Relaxed point defects in PbSr2Ca3S6 (C2/m)

Each is one defect in a periodic cell, named by the atoms that it adds and removes. Nearby atoms may have rearranged, and its site needn't be the most stable one. Unless it was free, the lattice is the bulk crystal's, which may come from another functional.

One interstitial Pb atom (Ca12Pb5S24Sr8, charge +2), loosely relaxed in r2SCAN+rVV10:
49
Lattice="-5.9479 -6.1808 6.7681 5.9479 -6.1808 -6.7681 8.3275 -6.1808 6.7681" pbc="T T T"
Ca 8.323 -8.271 -3.488
Ca 4.7 -6.183 -3.492
S 5.94 -8.25 -1.873
S 2.442 -10.251 -1.727
S 9.43 -10.246 -1.738
S 2.455 -6.181 -1.746
Pb 3.572 -12.363 0.043
Sr 0.004 -10.299 -0.001
Sr 7.12 -10.317 0.032
Sr 3.577 -8.225 0.043
Pb 0.043 -6.18 0.039
Sr 3.574 -4.136 0.045
Sr 0.005 -2.066 0.001
Pb 10.657 -12.362 0.061
S 1.168 -12.36 1.786
S 8.353 -12.36 1.799
S 4.774 -10.297 1.801
S 11.893 -10.294 1.775
S 1.173 -8.247 1.787
S 1.173 -4.118 1.79
S 8.483 -8.46 1.87
S 4.488 -6.183 1.904
Pb 7.157 -6.179 2.086
Ca 2.378 -10.272 3.279
Ca 6.017 -12.362 3.361
Ca -1.186 -8.216 3.352
Ca -1.186 -4.144 3.355
Ca 9.569 -14.336 3.464
Ca 9.568 -10.387 3.465
Ca 2.267 -6.183 3.47
Ca 5.78 -8.451 3.585
S 3.584 -12.363 4.859
S -0.008 -10.292 4.893
S 7.15 -6.183 4.945
S 7.139 -14.375 5.034
S 7.137 -10.348 5.03
S -3.507 -8.292 5.038
S 3.48 -8.3 5.031
S -0.051 -6.183 5.02
Pb 1.195 -12.366 5.962
Sr 4.763 -14.407 6.799
Sr 4.764 -10.315 6.797
Sr 1.174 -8.224 6.804
S 5.946 -8.249 8.541
S 5.965 -12.36 8.561
S 2.54 -10.082 8.638
S -1.174 -8.247 8.571
Ca 3.88 -12.361 10.359
Ca -0.162 -10.091 10.355

One interstitial Pb atom (Ca12Pb5S24Sr8, charge +3, atomic moments summing to 0.7 μB), loosely relaxed in r2SCAN+rVV10:
49
Lattice="-5.9479 -6.1808 6.7681 5.9479 -6.1808 -6.7681 8.3275 -6.1808 6.7681" pbc="T T T"
Ca 8.333 -8.277 -3.498
Ca 4.67 -6.182 -3.512
S 5.942 -8.234 -1.88
S 2.444 -10.243 -1.721
S 9.424 -10.25 -1.724
S 2.457 -6.181 -1.725
Sr 0.002 -10.28 0
Sr 7.099 -10.333 0.008
Sr 3.583 -8.24 0.043
Pb 0.047 -6.181 0.046
Sr 3.582 -4.123 0.043
Sr 0.002 -2.083 0.002
Pb 3.569 -12.362 0.054
Pb 10.638 -12.36 0.063
S 1.151 -12.361 1.783
S 8.372 -12.362 1.794
S 4.784 -10.304 1.798
S 11.872 -10.282 1.765
S 1.195 -8.229 1.791
S 1.194 -4.133 1.791
S 8.416 -8.422 1.891
S 4.611 -6.181 1.934
Pb 7.187 -6.181 2.068
Ca 2.388 -10.265 3.269
Ca -1.188 -8.217 3.345
Ca -1.188 -4.145 3.345
Ca 6.013 -12.363 3.365
Ca 9.581 -14.337 3.492
Ca 9.58 -10.385 3.492
Ca 2.28 -6.181 3.484
Ca 5.771 -8.486 3.609
S 7.175 -6.184 4.836
S 3.561 -12.362 4.871
S -0.005 -10.309 4.886
S 7.142 -14.363 5.036
S 7.141 -10.362 5.035
S -3.503 -8.3 5.048
S 3.474 -8.293 5.046
S -0.055 -6.181 5
Pb 1.189 -12.362 5.938
Sr 4.759 -14.401 6.793
Sr 4.759 -10.322 6.792
Sr 1.151 -8.209 6.777
S 5.923 -8.26 8.532
S 5.955 -12.361 8.556
S -1.166 -8.24 8.568
S 2.469 -10.121 8.661
Ca 3.918 -12.362 10.393
Ca -0.174 -10.059 10.377

One interstitial Pb atom (Ca12Pb5S24Sr8, charge +1, atomic moments summing to 0.5 μB), loosely relaxed in r2SCAN+rVV10:
49
Lattice="-5.9479 -6.1808 6.7681 5.9479 -6.1808 -6.7681 8.3275 -6.1808 6.7681" pbc="T T T"
Ca 8.372 -8.305 -3.462
Ca 4.666 -6.181 -3.456
S 5.815 -8.434 -1.84
S 2.399 -10.296 -1.701
S 9.463 -10.263 -1.734
S 2.437 -6.18 -1.711
Pb 3.589 -12.363 0.049
Sr -0.001 -10.301 0.043
Sr 7.137 -10.311 0.049
Pb 0.004 -6.183 0.05
Sr 0 -2.059 0.045
Pb 10.69 -12.363 0.051
Sr 3.569 -8.24 0.066
Sr 3.569 -4.123 0.066
Pb 7.117 -6.178 1.514
S 8.381 -12.361 1.816
S 4.808 -10.265 1.833
S 11.883 -10.299 1.8
S 1.164 -8.239 1.815
S 1.164 -4.126 1.814
S 1.174 -12.36 1.854
S 8.47 -8.444 1.928
S 4.471 -6.182 1.962
Ca 2.427 -10.238 3.307
Ca 6.075 -12.361 3.368
Ca -1.236 -8.172 3.368
Ca -1.237 -4.191 3.367
Ca 9.569 -14.348 3.498
Ca 9.568 -10.374 3.496
Ca 2.252 -6.182 3.497
Ca 5.889 -8.318 3.567
S 3.838 -12.361 4.895
S -0.128 -10.112 4.93
S 7.161 -14.412 5.049
S 7.163 -10.311 5.049
S 3.515 -8.281 5.034
S -0.053 -6.182 5.049
S 7.155 -6.181 5.004
S -3.549 -8.25 5.066
Pb 1.212 -12.365 5.442
Sr 4.763 -14.421 6.8
Sr 4.764 -10.301 6.8
Sr 1.19 -8.231 6.819
S 5.9 -12.361 8.574
S -1.14 -8.279 8.602
S 5.936 -8.243 8.568
S 2.526 -10.096 8.698
Ca 3.682 -12.363 10.328
Ca -0.058 -10.225 10.336

S in place of one Sr atom (Ca12Pb4S25Sr7, charge +2), relaxed in r2SCAN+rVV10:
48
Lattice="-5.9479 -6.1808 6.7681 5.9479 -6.1808 -6.7681 8.3275 -6.1808 6.7681" pbc="T T T"
Ca 8.358 -8.22 -3.392
Ca 4.876 -6.232 -3.397
S 2.424 -6.123 -1.884
S 2.403 -10.316 -1.808
S 9.555 -10.273 -1.76
S 5.988 -8.256 -1.786
Sr 3.568 -8.243 -0.115
Pb 3.451 -12.292 -0.025
Sr 7.14 -10.329 0.008
Pb 7.117 -6.187 0.003
Pb -0.013 -5.969 0.014
Sr 3.589 -4.094 -0.022
Sr 0.013 -1.959 -0.002
S 0.948 -8.591 1.465
S 4.698 -10.263 1.744
S 1.246 -12.387 1.798
S 8.338 -8.281 1.799
S 4.683 -6.214 1.751
S 1.194 -4.14 1.753
S 8.274 -12.39 1.885
Ca 5.837 -12.253 3.278
Ca 5.907 -8.217 3.342
Ca 9.61 -14.434 3.373
Ca 2.364 -10.413 3.379
Ca -1.179 -4.14 3.387
Ca 9.338 -10.339 3.464
Ca -1.212 -8.156 3.459
Ca 2.44 -6.043 3.451
S 0.006 -10.277 4.943
S -3.595 -8.293 4.899
S 3.522 -8.23 4.928
S 0.065 -6.194 4.925
S 3.601 -12.37 4.996
S 7.069 -10.33 5.025
S 7.055 -6.244 4.959
S 7.376 -14.833 5.423
Pb 4.796 -6.288 6.623
Sr 4.699 -14.369 6.797
Sr 4.708 -10.287 6.805
Sr 1.177 -8.232 6.802
S 8.112 -16.028 6.994
S 6.445 -16.404 8.217
S 5.976 -12.361 8.54
S 5.979 -8.236 8.539
S 2.363 -10.286 8.596
S -1.134 -8.277 8.648
Ca 0.002 -10.421 10.146
Ca 3.528 -12.333 10.195

S in place of one Sr atom (Ca12Pb4S25Sr7, charge +4), loosely relaxed in r2SCAN+rVV10:
48
Lattice="-5.9479 -6.1808 6.7681 5.9479 -6.1808 -6.7681 8.3275 -6.1808 6.7681" pbc="T T T"
Ca 8.325 -8.23 -3.358
Ca 4.826 -6.241 -3.385
S 2.415 -6.124 -1.89
S 9.524 -10.294 -1.761
S 5.953 -8.224 -1.785
S 2.456 -10.447 -1.687
Sr 7.14 -10.267 0
Sr 3.464 -8.201 -0.038
Pb 7.114 -6.175 -0.021
Sr 3.575 -4.148 -0.025
Sr -0.017 -2.101 0.048
Pb 0.062 -6.175 0.209
S 1.386 -12.378 1.613
S 4.632 -10.366 1.639
S 4.772 -6.19 1.808
S 1.185 -4.144 1.814
S 8.286 -12.393 1.86
S 8.318 -8.242 1.904
S 1.192 -8.128 1.855
Ca 5.814 -12.23 3.303
Ca 2.307 -10.291 3.343
Ca 5.817 -8.344 3.271
Ca 9.592 -14.432 3.408
Ca -1.113 -8.192 3.381
Ca 2.417 -6.153 3.404
Ca -1.185 -4.126 3.398
Ca 9.311 -10.338 3.515
S -0.014 -10.325 4.931
S 3.586 -12.364 4.964
S 7.02 -10.241 4.961
S -3.529 -8.158 5.047
S 3.571 -8.205 5.006
S -0.23 -6.184 5.187
S 7.3 -14.883 5.329
S 7.271 -5.804 5.295
S 7.783 -16.528 6.527
Pb -2.497 -6.148 6.704
Sr 4.672 -14.374 6.8
Sr 4.724 -10.321 6.799
Sr 1.174 -8.29 6.782
Pb 4.564 -6.286 6.806
S 6.432 -16.497 8.13
S -1.261 -8.122 8.475
S 5.973 -12.387 8.564
S 5.947 -8.246 8.575
S 2.353 -10.275 8.653
Ca 3.628 -12.325 10.143
Ca -0.083 -10.311 10.089

S in place of one Sr atom (Ca12Pb4S25Sr7, charge -2), relaxed in r2SCAN+rVV10:
48
Lattice="-5.9479 -6.1808 6.7681 5.9479 -6.1808 -6.7681 8.3275 -6.1808 6.7681" pbc="T T T"
Ca 4.813 -6.11 -3.505
Ca 8.384 -8.246 -3.377
S 2.453 -10.317 -1.867
S 9.551 -10.304 -1.802
S 5.951 -8.21 -1.792
S 2.394 -6.19 -1.802
Pb 3.453 -12.292 -0.011
Sr 7.176 -10.265 -0.006
Sr 3.484 -8.28 -0.034
Pb 0.02 -6.328 -0.009
Sr 3.577 -4.115 -0.03
S 4.758 -10.296 1.74
S 4.76 -6.174 1.737
S 8.321 -12.332 1.784
S 8.369 -8.252 1.754
S 1.214 -8.18 1.825
S 1.214 -4.085 1.759
S 1.322 -12.452 1.856
S 11.768 -10.008 2.334
Ca 2.357 -10.339 3.32
Ca 5.925 -8.248 3.308
Ca 2.409 -6.166 3.343
Ca 9.519 -14.423 3.415
Ca 5.929 -12.359 3.362
Ca -1.152 -4.106 3.366
Ca 9.327 -10.344 3.48
Ca -1.042 -8.054 3.466
S 7.102 -6.293 4.809
S 7.149 -14.314 4.863
S 3.538 -8.33 4.906
S 3.609 -12.401 5.018
S 0.041 -10.28 4.987
S 7.064 -10.255 5.005
S -3.582 -8.243 4.975
S 0.09 -6.103 5.015
Pb 4.839 -6.256 6.61
Pb 1.215 -12.378 6.743
Sr 4.953 -14.539 6.794
Sr 4.76 -10.321 6.771
Sr 1.222 -8.215 6.774
Sr 8.318 -8.113 6.77
S 6.814 -16.884 7.396
S 2.409 -10.284 8.546
S -1.153 -8.274 8.535
S 5.978 -12.351 8.554
S 5.958 -8.246 8.554
Ca 3.579 -12.344 10.167
Ca 0.07 -10.305 10.183

S in place of one Sr atom (Ca12Pb4S25Sr7, charge -4), loosely relaxed in r2SCAN+rVV10:
48
Lattice="-5.9479 -6.1808 6.7681 5.9479 -6.1808 -6.7681 8.3275 -6.1808 6.7681" pbc="T T T"
Ca 8.396 -8.223 -3.366
Ca 4.79 -6.142 -3.376
S 2.473 -10.313 -1.907
S 9.536 -10.283 -1.829
S 5.959 -8.238 -1.744
S 2.38 -6.203 -1.723
Pb 3.413 -12.334 -0.028
Pb 11.283 -12.011 0.011
Sr 7.201 -10.328 -0.048
Sr 3.449 -8.298 -0.03
Sr 3.594 -4.121 0.032
Pb 7.172 -6.243 0.056
S 4.703 -10.306 1.666
S 8.39 -8.301 1.672
S 4.751 -6.212 1.737
S 8.288 -12.306 1.752
S 1.24 -4.082 1.801
S 1.243 -12.423 1.879
S 1.218 -8.186 1.855
S 11.638 -10.284 2.326
Ca 5.872 -12.252 3.273
Ca 5.826 -8.362 3.26
Ca 9.547 -14.351 3.369
Ca 2.329 -10.322 3.353
Ca -1.153 -8.258 3.375
Ca 2.438 -6.199 3.396
Ca -1.127 -4.148 3.374
Ca 9.318 -10.336 3.493
S 7.19 -6.641 4.59
S 7.195 -13.972 4.701
S 3.525 -8.339 4.94
S 3.597 -12.365 5.02
S 0.021 -10.29 5.027
S 7.039 -10.274 5.03
S -3.58 -8.235 5.045
S 0.031 -6.19 4.98
S 7.189 -16.479 6.364
Pb 8.338 -12.515 6.743
Sr 5.056 -14.573 6.781
Sr 4.759 -10.27 6.786
Sr 1.237 -8.205 6.796
Sr 8.32 -8.134 6.77
S -1.164 -8.254 8.544
S 5.972 -12.376 8.56
S 2.427 -10.275 8.584
S 6.033 -8.258 8.61
Ca 3.607 -12.388 10.147
Ca 0.302 -10.31 10.52

S in place of one Sr atom (Ca12Pb4S25Sr7, charge +1, atomic moments summing to 0.7 μB), loosely relaxed in r2SCAN+rVV10:
48
Lattice="-5.9479 -6.1808 6.7681 5.9479 -6.1808 -6.7681 8.3275 -6.1808 6.7681" pbc="T T T"
Ca 8.341 -8.21 -3.392
Ca 4.877 -6.234 -3.398
S 2.434 -6.14 -1.881
S 2.396 -10.317 -1.823
S 9.545 -10.285 -1.775
S 5.967 -8.253 -1.77
Pb 3.453 -12.295 -0.044
Sr 7.132 -10.324 0.004
Sr 3.5 -8.257 -0.049
Pb 7.096 -6.184 -0.008
Sr 3.59 -4.101 -0.024
Sr 0.016 -1.979 -0.02
Pb 0.068 -6.134 0.152
S 4.703 -10.283 1.736
S 4.735 -6.203 1.735
S 1.227 -12.379 1.794
S 8.346 -8.285 1.797
S 1.235 -8.144 1.849
S 1.185 -4.118 1.758
S 8.288 -12.397 1.877
Ca 5.842 -12.243 3.289
Ca 2.332 -10.321 3.336
Ca 5.902 -8.26 3.331
Ca 9.618 -14.444 3.37
Ca -1.108 -8.145 3.417
Ca 2.399 -6.139 3.405
Ca -1.186 -4.134 3.408
Ca 9.33 -10.351 3.485
S -3.569 -8.307 4.887
S 7.043 -6.286 4.905
S 3.595 -12.356 4.97
S 0.003 -10.291 4.959
S 7.064 -10.325 5.005
S 3.566 -8.228 4.993
S 0.029 -6.161 4.993
S 7.293 -14.841 5.339
Pb 4.795 -6.278 6.621
S 7.908 -16.186 6.771
Sr 4.681 -14.359 6.777
Sr 4.737 -10.302 6.788
Sr 1.177 -8.229 6.799
S 6.41 -16.39 8.183
S 5.97 -12.371 8.546
S 5.985 -8.242 8.536
S 2.375 -10.29 8.586
S -1.143 -8.271 8.64
Ca -0.02 -10.433 10.114
Ca 3.549 -12.346 10.193

S in place of one Sr atom (Ca12Pb4S25Sr7, charge +3, atomic moments summing to 0.7 μB), relaxed in r2SCAN+rVV10:
48
Lattice="-5.9479 -6.1808 6.7681 5.9479 -6.1808 -6.7681 8.3275 -6.1808 6.7681" pbc="T T T"
Ca 8.329 -8.224 -3.361
Ca 4.847 -6.239 -3.394
S 2.419 -6.129 -1.882
S 2.428 -10.374 -1.767
S 5.949 -8.234 -1.775
S 9.523 -10.295 -1.748
Sr 7.126 -10.281 0.001
Sr 3.468 -8.215 -0.04
Pb 7.106 -6.173 -0.006
Sr 3.573 -4.13 -0.022
Sr 0.01 -2.085 0.049
Pb 0.081 -6.176 0.199
S 1.278 -12.388 1.712
S 4.659 -10.317 1.692
S 1.195 -8.148 1.832
S 4.759 -6.191 1.805
S 1.192 -4.139 1.8
S 8.286 -12.388 1.867
S 8.306 -8.238 1.89
Ca 5.807 -12.234 3.301
Ca 2.299 -10.306 3.336
Ca 5.816 -8.328 3.281
Ca 9.601 -14.444 3.408
Ca -1.108 -8.174 3.385
Ca 2.382 -6.16 3.422
Ca -1.179 -4.135 3.398
Ca 9.319 -10.329 3.52
S -0.017 -10.307 4.947
S 3.583 -12.359 4.971
S 7.02 -10.241 4.969
S -3.563 -8.236 4.959
S 3.572 -8.211 5.016
S -0.092 -6.177 5.085
S 7.29 -14.889 5.332
S 7.275 -5.806 5.302
S 7.789 -16.527 6.537
Pb -2.516 -6.133 6.702
Sr 4.66 -14.37 6.8
Sr 4.718 -10.318 6.8
Sr 1.163 -8.271 6.793
Pb 4.553 -6.287 6.807
S 6.42 -16.484 8.128
S 5.975 -12.384 8.549
S 2.353 -10.285 8.637
S -1.207 -8.197 8.561
S 5.95 -8.246 8.559
Ca 3.639 -12.325 10.142
Ca -0.087 -10.318 10.088

S in place of one Sr atom (Ca12Pb4S25Sr7, charge -1, atomic moments summing to 0.7 μB), relaxed in r2SCAN+rVV10:
48
Lattice="-5.9479 -6.1808 6.7681 5.9479 -6.1808 -6.7681 8.3275 -6.1808 6.7681" pbc="T T T"
Ca 8.371 -8.238 -3.38
Ca 4.827 -6.154 -3.443
S 2.457 -10.316 -1.867
S 9.556 -10.332 -1.784
S 5.95 -8.22 -1.788
S 2.399 -6.177 -1.806
Pb 3.454 -12.284 -0.014
Sr 7.168 -10.255 -0.003
Sr 3.481 -8.278 -0.028
Pb 0.025 -6.318 -0.006
Sr 3.579 -4.111 -0.022
Sr 0.007 -1.939 -0.004
S 8.408 -12.33 1.734
S 4.758 -6.176 1.746
S 4.758 -10.292 1.762
S 8.386 -8.251 1.757
S 1.21 -8.193 1.844
S 1.207 -4.079 1.756
S 1.293 -12.428 1.853
S 11.799 -10.054 2.276
Ca 2.349 -10.344 3.322
Ca 5.957 -8.24 3.294
Ca 2.389 -6.14 3.324
Ca 9.527 -14.429 3.426
Ca 5.936 -12.359 3.363
Ca -1.156 -4.107 3.363
Ca 9.341 -10.328 3.494
Ca -1.042 -8.05 3.478
S 7.093 -6.289 4.826
S 7.153 -14.319 4.873
S 3.608 -12.384 5.007
S 0.045 -10.271 4.987
S 7.074 -10.263 4.996
S -3.563 -8.252 4.954
S 3.578 -8.247 4.969
S 0.087 -6.102 5.022
Pb 4.765 -6.316 6.568
Sr 4.924 -14.496 6.772
Pb 1.211 -12.373 6.758
Sr 4.775 -10.342 6.788
Sr 1.189 -8.221 6.797
S 6.737 -16.955 7.336
S 2.41 -10.285 8.543
S 5.938 -8.213 8.521
S 5.986 -12.363 8.557
S -1.16 -8.267 8.552
Ca 3.583 -12.338 10.171
Ca 0.072 -10.305 10.178

S in place of one Sr atom (Ca12Pb4S25Sr7, charge -3, atomic moments summing to 0.7 μB), relaxed in r2SCAN+rVV10:
48
Lattice="-5.9479 -6.1808 6.7681 5.9479 -6.1808 -6.7681 8.3275 -6.1808 6.7681" pbc="T T T"
Ca 4.815 -6.086 -3.475
Ca 8.401 -8.241 -3.363
S 2.461 -10.314 -1.891
S 9.56 -10.304 -1.818
S 5.958 -8.219 -1.777
S 2.392 -6.196 -1.772
Pb 10.982 -12.266 -0.084
Pb 3.433 -12.302 -0.025
Sr 7.19 -10.299 -0.036
Sr 3.478 -8.287 -0.038
Pb 0.034 -6.31 -0.017
Sr 3.576 -4.102 -0.018
S 4.752 -10.301 1.717
S 8.393 -8.281 1.695
S 4.747 -6.178 1.722
S 8.31 -12.318 1.78
S 1.219 -8.18 1.832
S 1.218 -4.06 1.758
S 1.329 -12.438 1.897
S 11.693 -10.147 2.334
Ca 5.932 -12.323 3.344
Ca 2.359 -10.323 3.345
Ca 5.891 -8.306 3.258
Ca 9.535 -14.392 3.391
Ca -1.118 -8.172 3.422
Ca 2.413 -6.176 3.354
Ca -1.132 -4.124 3.363
Ca 9.352 -10.312 3.491
S 7.131 -6.426 4.608
S 7.178 -14.22 4.804
S 3.55 -8.315 4.918
S 3.627 -12.395 5.028
S 0.041 -10.276 5.012
S 7.071 -10.241 5.018
S -3.595 -8.182 5.045
S 0.063 -6.152 4.984
Sr 5.058 -14.628 6.812
Pb 1.238 -12.401 6.763
Sr 4.774 -10.301 6.769
Sr 1.24 -8.202 6.776
Sr 8.303 -8.016 6.761
S 7.143 -16.872 6.887
S 5.985 -12.367 8.548
S 2.425 -10.272 8.543
S -1.142 -8.275 8.547
S 5.99 -8.236 8.575
Ca 3.604 -12.361 10.124
Ca 0.125 -10.314 10.25

S in place of one Ca atom (Ca11Pb4S25Sr8, charge +2), loosely relaxed in r2SCAN+rVV10:
48
Lattice="-5.9479 -6.1808 6.7681 5.9479 -6.1808 -6.7681 8.3275 -6.1808 6.7681" pbc="T T T"
Ca 8.326 -8.219 -3.399
Ca 4.774 -6.321 -3.409
S 2.388 -10.281 -1.805
S 9.528 -10.279 -1.775
S 5.967 -8.247 -1.774
S 2.435 -6.167 -1.83
Sr 3.617 -8.241 -0.082
Sr 7.139 -10.305 0.006
Sr 3.507 -4.114 0.01
Sr -0.005 -2.045 0.008
Pb 7.187 -6.222 0.11
S 8.293 -8.154 1.719
S 1.168 -12.329 1.793
S 8.371 -12.318 1.797
S 4.74 -10.247 1.797
S 4.677 -6.209 1.789
S 1.176 -4.115 1.789
S 0.83 -8.362 2.077
S -0.887 -8.71 3.252
Ca 9.524 -14.393 3.379
Ca 5.942 -12.37 3.36
Ca 2.476 -10.417 3.365
Ca 5.93 -8.205 3.372
Ca -1.179 -4.209 3.37
Ca 9.505 -10.301 3.456
Ca 2.343 -6.086 3.45
S -0.123 -10.066 4.717
S 7.135 -6.204 4.941
S 7.135 -14.427 4.975
S 3.551 -12.359 5.001
S 7.135 -10.319 4.986
S -3.606 -8.261 4.975
S 3.589 -8.151 5.034
S 0.033 -6.175 5.016
Sr 8.357 -16.553 6.645
Pb -2.336 -6.249 6.65
Sr 4.782 -14.372 6.745
Pb 8.203 -12.283 6.736
Pb 4.742 -6.242 6.676
Sr 4.74 -10.295 6.786
Sr 1.185 -8.169 6.809
S 5.964 -12.347 8.488
S 2.362 -10.292 8.543
S -1.188 -8.26 8.538
S 5.933 -8.246 8.529
S 6.239 -16.197 8.811
Ca 3.627 -12.358 10.131
Ca -0.009 -10.32 10.136

S in place of one Ca atom (Ca11Pb4S25Sr8, charge +4), relaxed in r2SCAN+rVV10:
48
Lattice="-5.9479 -6.1808 6.7681 5.9479 -6.1808 -6.7681 8.3275 -6.1808 6.7681" pbc="T T T"
Ca 8.363 -8.145 -3.468
S 4.772 -6.184 -2.892
S 5.701 -7.885 -2.04
S 2.831 -6.184 -2
S 2.389 -10.272 -1.823
S 9.566 -10.437 -1.663
Pb 3.537 -12.361 0.012
Pb 10.763 -12.362 0.046
Sr 0.004 -10.317 0.03
Sr 7.142 -10.342 0.029
Sr 0.003 -2.047 0.029
Sr 3.503 -8.277 0.104
Sr 3.506 -4.088 0.097
S 11.756 -10.414 1.619
S 1.261 -12.367 1.732
S 8.462 -12.36 1.708
S 4.803 -10.286 1.794
S 8.307 -8.201 1.78
S 4.752 -6.181 1.789
S 1.165 -8.284 1.88
S 1.167 -4.079 1.874
Ca 9.521 -14.468 3.349
Ca 2.409 -10.407 3.29
Ca -1.24 -8.204 3.33
Ca -1.238 -4.154 3.33
Ca 5.959 -12.364 3.409
Ca 9.523 -10.261 3.35
Ca 5.94 -8.229 3.402
Ca 2.358 -6.18 3.386
S -0.246 -10.657 4.722
S -3.562 -8.271 4.941
S 7.192 -14.392 4.978
S 3.538 -12.359 4.966
S 7.192 -10.335 4.976
S -0.004 -6.184 4.961
S 3.628 -8.091 5.118
S 6.996 -6.181 5.086
Sr 4.751 -14.402 6.696
Sr 4.754 -10.324 6.698
Pb 8.253 -12.363 6.812
Sr 1.196 -8.198 6.805
Pb 1.253 -12.361 6.971
S 6.023 -12.362 8.45
S 5.812 -8.134 8.391
S 2.359 -10.342 8.543
S -1.147 -8.26 8.559
Ca 3.577 -12.358 10.184
Ca -0.008 -10.312 10.17

S in place of one Ca atom (Ca11Pb4S25Sr8, charge -2), loosely relaxed in r2SCAN+rVV10:
48
Lattice="-5.9479 -6.1808 6.7681 5.9479 -6.1808 -6.7681 8.3275 -6.1808 6.7681" pbc="T T T"
Ca 8.227 -8.173 -3.438
S 5.558 -6.817 -2.159
S 5.949 -8.836 -1.875
S 2.338 -10.288 -1.814
S 9.495 -10.276 -1.835
S 2.147 -6.14 -1.706
Sr 3.632 -8.166 -0.149
Sr 3.585 -4.127 -0.098
Pb 3.543 -12.321 -0.02
Pb 10.793 -12.355 0.12
Sr 7.224 -10.404 0.093
S 1.337 -12.322 1.603
S 11.847 -10.219 1.73
S 1.215 -8.22 1.72
S 1.198 -4.107 1.703
S 4.764 -10.256 1.765
S 8.282 -8.249 1.793
S 4.756 -6.143 1.761
S 8.341 -12.364 1.872
Ca -1.309 -4.281 3.201
Ca 2.322 -10.295 3.328
Ca -1.199 -8.225 3.343
Ca 2.386 -6.155 3.333
Ca 9.553 -14.383 3.4
Ca 5.914 -12.345 3.376
Ca 9.539 -10.287 3.386
Ca 5.917 -8.199 3.363
S 3.537 -12.342 4.908
S 7.09 -10.254 4.949
S 3.556 -8.229 4.939
S 0.069 -6.144 4.877
S 7.089 -14.417 4.954
S 0.069 -10.045 5.044
S -3.596 -8.222 4.96
S 7.105 -6.158 4.984
Sr 4.681 -14.419 6.721
Pb 8.311 -12.343 6.695
Pb 1.152 -12.168 6.703
Sr 4.692 -10.298 6.718
Sr 8.298 -16.463 6.788
Sr 8.298 -8.204 6.792
Sr 1.212 -8.123 6.772
S 5.766 -12.415 8.535
S 5.894 -8.331 8.482
S -1.207 -8.232 8.544
S 2.367 -10.201 8.595
Ca 3.495 -12.349 10.146
Ca -0.033 -10.279 10.144

S in place of one Ca atom (Ca11Pb4S25Sr8, charge -4), loosely relaxed in r2SCAN+rVV10:
48
Lattice="-5.9479 -6.1808 6.7681 5.9479 -6.1808 -6.7681 8.3275 -6.1808 6.7681" pbc="T T T"
Ca 8.345 -8.205 -3.45
Ca 4.78 -6.152 -3.38
S 2.352 -10.262 -1.881
S 5.958 -8.252 -1.859
S 9.597 -10.198 -1.8
S 2.398 -6.21 -1.798
S 1.751 -2.073 -1.689
Sr 3.632 -3.987 -0.26
Sr 3.632 -8.278 -0.051
Pb 10.663 -12.287 0.003
Sr 0.032 -10.301 0.038
Pb 7.219 -6.31 -0.018
Sr 7.235 -10.14 0.101
Pb -0.026 -6.213 0.123
S 11.826 -10.434 1.685
S 1.317 -8.241 1.668
S 4.781 -6.144 1.727
S 1.226 -4.083 1.715
S 1.125 -12.382 1.779
S 8.285 -12.371 1.784
S 4.833 -10.233 1.8
S 8.474 -8.321 1.945
Ca 5.934 -12.351 3.329
Ca 2.384 -10.357 3.287
Ca 2.4 -6.156 3.298
Ca 9.452 -14.402 3.367
Ca 5.957 -8.213 3.383
Ca -1.156 -4.169 3.359
Ca 9.522 -10.356 3.454
S -1.162 -8.318 4.618
S 3.523 -8.276 4.847
S 3.641 -12.409 4.932
S 7.145 -14.428 4.989
S 7.034 -10.324 5
S 7.062 -6.112 4.977
S 0.382 -5.678 5.005
S 0.325 -10.776 5.129
Pb -2.181 -6.546 6.147
Sr 1.04 -8.201 6.466
Sr 4.65 -10.26 6.717
Sr 4.838 -14.393 6.846
Sr 8.101 -8.223 6.894
S 5.885 -12.218 8.465
S 2.327 -10.261 8.515
S -1.175 -8.258 8.552
S 5.82 -8.245 8.611
Ca -0.006 -10.285 10.097
Ca 3.565 -12.357 10.154

S in place of one Ca atom (Ca11Pb4S25Sr8, charge +3, atomic moments summing to 0.7 μB), relaxed in r2SCAN+rVV10:
48
Lattice="-5.9479 -6.1808 6.7681 5.9479 -6.1808 -6.7681 8.3275 -6.1808 6.7681" pbc="T T T"
Ca 8.319 -8.225 -3.388
Ca 4.782 -6.32 -3.416
S 9.525 -10.28 -1.784
S 5.969 -8.241 -1.788
S 2.439 -6.164 -1.836
S 2.43 -10.344 -1.743
Sr 3.631 -8.221 -0.083
Sr 7.151 -10.288 0.001
Sr 3.502 -4.131 0.021
Pb 7.196 -6.233 0.109
S 1.236 -12.333 1.733
S 4.702 -10.318 1.731
S 8.303 -8.163 1.735
S 8.37 -12.306 1.796
S 4.675 -6.21 1.798
S 1.171 -4.124 1.798
S 0.834 -8.349 2.082
S -0.886 -8.718 3.249
Ca 9.518 -14.376 3.371
Ca 5.95 -12.364 3.371
Ca 2.474 -10.41 3.375
Ca 5.93 -8.212 3.366
Ca -1.18 -4.2 3.354
Ca 9.503 -10.295 3.458
Ca 2.338 -6.088 3.452
S -0.122 -10.07 4.711
S 7.132 -6.205 4.939
S 7.133 -14.431 4.958
S 3.552 -12.361 5.001
S 7.134 -10.312 4.974
S -3.554 -8.2 5.033
S 3.58 -8.158 5.02
S -0.045 -6.175 5.071
Sr 8.341 -16.54 6.648
Pb -2.337 -6.255 6.65
Sr 4.787 -14.37 6.745
Pb 8.19 -12.281 6.736
Pb 4.737 -6.246 6.67
Sr 4.743 -10.298 6.787
Sr 1.201 -8.178 6.82
Sr 8.309 -8.24 6.776
S 5.964 -12.345 8.49
S -1.23 -8.185 8.486
S 5.935 -8.248 8.541
S 2.364 -10.296 8.561
S 6.24 -16.196 8.823
Ca 3.628 -12.357 10.125
Ca -0.011 -10.328 10.138
